Relaxed structures: Fm-3m Pt(100) on Fd-3m SrPd2(100)

4 cells of Pt(100) on 1 of SrPd2(100), with [01-1] along [011]; the film is strained by −0.5% and −0.5% in the plane and +0.9% along its normal. The learned potential PET-MAD placed the film on the substrate, for up to three pairs of terminations. DFT then relaxed up to 6 Å on each side of the interface, with the rest of the substrate held and the rest of the film rigid, and the same atoms of each slab alone.

The interface (12 Pd, 24 Pt and 6 Sr atoms), relaxed in r2SCAN+rVV10:
42
Lattice="5.5391 0 0 0 5.5391 0 0 0 35.84" pbc="T T F"
Sr 5.537 0.005 6.712
Pd 1.424 2.771 7.806
Pd 4.11 2.77 7.81
Sr 2.768 0.003 8.854
Pd 0.001 1.378 9.695
Pd 0.002 4.167 9.693
Sr 2.769 2.772 10.738
Pd 1.384 0.002 11.68
Pd 4.156 0.003 11.681
Sr -0.001 2.774 12.702
Pd 2.769 1.38 13.618
Pd 2.769 4.165 13.619
Sr 0 0.004 14.627
Pd 1.405 2.773 15.547
Pd 4.132 2.773 15.548
Sr 2.769 0.006 16.75
Pd 5.538 1.383 17.426
Pd 5.538 4.161 17.427
Pt 1.432 2.771 19.297
Pt 4.106 2.771 19.297
Pt 1.39 0.002 19.374
Pt 4.147 0.002 19.374
Pt 2.769 1.396 21.301
Pt 5.538 1.405 21.33
Pt 2.769 4.147 21.302
Pt 5.538 4.137 21.331
Pt 1.385 0.002 23.279
Pt 4.152 0.002 23.279
Pt 1.387 2.771 23.296
Pt 4.15 2.771 23.296
Pt 2.769 1.386 25.257
Pt 5.538 1.386 25.257
Pt 2.769 4.156 25.257
Pt 5.538 4.156 25.257
Pt 1.384 0.001 27.232
Pt 4.154 0.001 27.232
Pt 1.384 2.771 27.232
Pt 4.154 2.771 27.232
Pt 0 1.389 29.159
Pt 2.77 1.389 29.159
Pt 0 4.158 29.159
Pt 2.77 4.158 29.159

The slab of Fd-3m SrPd2(100) alone (12 Pd and 6 Sr atoms), relaxed in r2SCAN+rVV10:
18
Lattice="5.5391 0 0 0 5.5391 0 0 0 24" pbc="T T F"
Sr 5.537 0.005 6.683
Pd 1.424 2.771 7.778
Pd 4.11 2.77 7.781
Sr 2.768 0.003 8.825
Pd 0.001 1.378 9.667
Pd 0.002 4.167 9.665
Sr 2.769 2.772 10.709
Pd 1.384 0.002 11.651
Pd 4.156 0.003 11.652
Sr 0 2.772 12.675
Pd 2.769 1.365 13.601
Pd 2.77 4.178 13.601
Sr 5.538 0.002 14.641
Pd 1.413 2.772 15.491
Pd 4.126 2.771 15.491
Sr 2.769 0.003 16.993
Pd 0.001 1.386 17.322
Pd 0 4.153 17.323

The strained slab of Fm-3m Pt(100) alone (24 Pt atoms), relaxed in r2SCAN+rVV10:
24
Lattice="5.5391 0 0 0 5.5391 0 0 0 23.04" pbc="T T F"
Pt 1.386 0.001 6.636
Pt 4.156 0.001 6.636
Pt 1.387 2.771 6.636
Pt 4.156 2.771 6.636
Pt 0.002 1.386 8.565
Pt 2.772 1.386 8.565
Pt 0.002 4.155 8.565
Pt 2.772 4.155 8.564
Pt 1.387 -0.001 10.528
Pt 1.387 2.769 10.528
Pt 4.157 2.769 10.528
Pt 4.157 5.538 10.527
Pt 0.003 1.383 12.505
Pt 2.772 1.383 12.505
Pt 0.003 4.152 12.505
Pt 2.772 4.152 12.505
Pt 1.388 2.767 14.48
Pt 4.158 2.767 14.48
Pt 1.388 5.537 14.48
Pt 4.158 5.537 14.48
Pt 0.004 1.385 16.407
Pt 2.773 1.385 16.407
Pt 0.004 4.154 16.407
Pt 2.773 4.154 16.407

The interface (12 Pd, 24 Pt and 6 Sr atoms), relaxed in r2SCAN+rVV10:
42
Lattice="5.5391 0 0 0 5.5391 0 0 0 35.84" pbc="T T F"
Pd 1.396 2.767 6.999
Pd 4.146 2.767 7.004
Sr 2.775 0.001 7.345
Pd 0.003 1.371 8.848
Pd 0.003 4.17 8.846
Sr 2.769 2.772 9.696
Pd 1.405 0.001 10.711
Pd 4.138 0.001 10.711
Sr 0 2.77 11.67
Pd 2.771 1.409 12.641
Pd 2.771 4.206 12.695
Sr 0.004 5.538 13.682
Pd 1.339 2.778 14.529
Pd 4.2 2.779 14.532
Sr 2.776 0.251 15.7
Pd 5.535 4.168 16.614
Pd 5.538 1.383 16.806
Sr 2.763 3.116 16.996
Pt 1.369 5.176 18.831
Pt 4.164 5.176 18.83
Pt 1.319 2.322 19.171
Pt 4.214 2.323 19.168
Pt 2.767 0.91 20.992
Pt 2.767 3.754 20.961
Pt 5.536 3.764 21.029
Pt 5.535 0.896 21.085
Pt 1.389 2.333 22.989
Pt 4.143 2.333 22.989
Pt 1.392 5.092 22.994
Pt 4.139 5.093 22.994
Pt 2.765 0.944 24.956
Pt 5.535 0.944 24.956
Pt 2.765 3.714 24.956
Pt 5.535 3.714 24.956
Pt 1.381 2.328 26.932
Pt 4.151 2.328 26.932
Pt 1.381 5.098 26.932
Pt 4.151 5.098 26.932
Pt 2.767 0.946 28.859
Pt 5.536 0.946 28.859
Pt 2.767 3.716 28.859
Pt 5.536 3.716 28.859

The slab of Fd-3m SrPd2(100) alone (12 Pd and 6 Sr atoms), relaxed in r2SCAN+rVV10:
18
Lattice="5.5391 0 0 0 5.5391 0 0 0 24" pbc="T T F"
Pd 1.396 2.767 6.689
Pd 4.146 2.767 6.693
Sr 2.775 0.001 7.035
Pd 0.003 1.371 8.538
Pd 0.003 4.17 8.536
Sr 2.769 2.772 9.386
Pd 1.405 0.001 10.401
Pd 4.138 0.001 10.401
Sr 0 2.77 11.36
Pd 2.771 1.389 12.367
Pd 2.771 4.151 12.367
Sr 0.001 0 13.288
Pd 1.396 2.769 14.348
Pd 4.146 2.769 14.348
Sr 2.77 5.538 15.172
Pd 0.002 1.355 16.227
Pd 0.002 4.182 16.227
Sr 2.771 2.769 17.32

The interface (12 Pd, 24 Pt and 6 Sr atoms), relaxed in r2SCAN+rVV10:
42
Lattice="5.5391 0 0 0 5.5391 0 0 0 38.4" pbc="T T F"
Pd 1.433 2.768 7.679
Sr 2.761 0 8.063
Pd 5.51 1.389 9.41
Pd 5.514 4.15 9.412
Sr 2.806 2.771 10.305
Pd 1.385 0.001 11.292
Pd 4.124 0.001 11.269
Sr 0.012 2.77 12.253
Pd 2.77 1.385 13.234
Pd 2.77 4.154 13.234
Sr 5.533 0 14.205
Pd 1.428 2.769 15.173
Pd 4.158 2.769 15.152
Sr 2.763 5.538 16.287
Pd 0.023 1.401 17.033
Pd 0.023 4.135 17.033
Sr 3.1 2.767 18.543
Pd 0.669 5.536 19.112
Pt 1.999 1.381 20.947
Pt 4.74 1.396 20.876
Pt 1.998 4.149 20.947
Pt 4.74 4.134 20.876
Pt 0.596 2.765 22.891
Pt 3.385 2.765 22.86
Pt 0.593 5.534 22.931
Pt 3.39 5.534 22.896
Pt 2.001 1.384 24.863
Pt 4.763 1.384 24.873
Pt 2.001 4.144 24.863
Pt 4.763 4.145 24.873
Pt 0.613 2.764 26.837
Pt 3.383 2.764 26.837
Pt 0.613 5.534 26.837
Pt 3.383 5.534 26.837
Pt 1.998 1.379 28.812
Pt 4.768 1.379 28.812
Pt 1.998 4.148 28.812
Pt 4.768 4.148 28.812
Pt 0.614 2.766 30.739
Pt 3.384 2.766 30.739
Pt 0.614 5.536 30.739
Pt 3.384 5.536 30.739

The slab of Fd-3m SrPd2(100) alone (12 Pd and 6 Sr atoms), relaxed in r2SCAN+rVV10:
18
Lattice="5.5391 0 0 0 5.5391 0 0 0 25.6" pbc="T T F"
Pd 1.433 2.768 7.243
Sr 2.761 0 7.626
Pd 5.51 1.389 8.973
Pd 5.514 4.15 8.975
Sr 2.806 2.771 9.868
Pd 4.124 0.001 10.832
Pd 1.385 0.001 10.855
Sr 0.012 2.77 11.816
Pd 2.77 1.385 12.797
Pd 2.77 4.154 12.797
Sr 0.01 0.001 13.779
Pd 1.384 2.769 14.75
Pd 4.125 2.768 14.761
Sr 2.808 5.535 15.734
Pd 5.519 1.389 16.64
Pd 5.517 4.147 16.64
Sr 2.776 2.766 17.96
Pd 1.426 5.536 18.378
